Relaxed crystal structures

BaPtS (P213), relaxed in r2SCAN:
{"group": "P2_13", "cell": {"a": 6.594}, "sites": [["Ba", "4a", 0.0914, 0.0914, 0.0914], ["Pt", "4a", 0.4021, 0.4021, 0.4021], ["S", "4a", 0.8173, 0.8173, 0.8173]]}

BaPdTe (P213), relaxed in r2SCAN:
{"group": "P2_13", "cell": {"a": 7.181}, "sites": [["Ba", "4a", 0.1045, 0.1045, 0.1045], ["Pd", "4a", 0.3863, 0.3863, 0.3863], ["Te", "4a", 0.8172, 0.8172, 0.8172]]}

BaPtS (P63/mmc), relaxed in r2SCAN:
{"group": "P6_3/mmc", "cell": {"a": 4.326, "c": 8.785}, "sites": [["Ba", "2a", 0, 0, 0], ["Pt", "2d", "1/3", "2/3", 0.75], ["S", "2c", "1/3", "2/3", 0.25]]}

BaPtTe (P63/mmc), relaxed in r2SCAN:
{"group": "P6_3/mmc", "cell": {"a": 4.668, "c": 9.289}, "sites": [["Ba", "2a", 0, 0, 0], ["Pt", "2d", "1/3", "2/3", 0.75], ["Te", "2c", "1/3", "2/3", 0.25]]}

BaPdTe (P63/mmc), relaxed in r2SCAN:
{"group": "P6_3/mmc", "cell": {"a": 4.726, "c": 9.121}, "sites": [["Ba", "2a", 0, 0, 0], ["Pd", "2d", "1/3", "2/3", 0.75], ["Te", "2c", "1/3", "2/3", 0.25]]}

BaTeSe (Ima2), relaxed in r2SCAN:
{"group": "Ima2", "cell": {"a": 8.788, "b": 7.045, "c": 6.878}, "sites": [["Ba", "4a", 0, 0, 0.015], ["Te", "4b", 0.25, 0.6162, 0.1208], ["Se", "4b", 0.25, 0.3518, 0.8579]]}

BaPdPo (P63/mmc), relaxed in r2SCAN:
{"group": "P6_3/mmc", "cell": {"a": 4.858, "c": 9.19}, "sites": [["Ba", "2a", 0, 0, 0], ["Pd", "2d", "1/3", "2/3", 0.75], ["Po", "2c", "1/3", "2/3", 0.25]]}

LiBaSb (P-6m2), relaxed in r2SCAN:
{"group": "P-6m2", "cell": {"a": 4.818, "c": 4.813}, "sites": [["Ba", "1a", 0, 0, 0], ["Li", "1d", "1/3", "2/3", 0.5], ["Sb", "1f", "2/3", "1/3", 0.5]]}

BaSeS (P4/mbm), relaxed in r2SCAN:
{"group": "P4/mbm", "cell": {"a": 6.522, "c": 8.387}, "sites": [["Ba", "4e", 0, 0, 0.2405], ["S", "4g", 0.1148, 0.6148, 0], ["Se", "4h", 0.3701, 0.8701, 0.5]]}
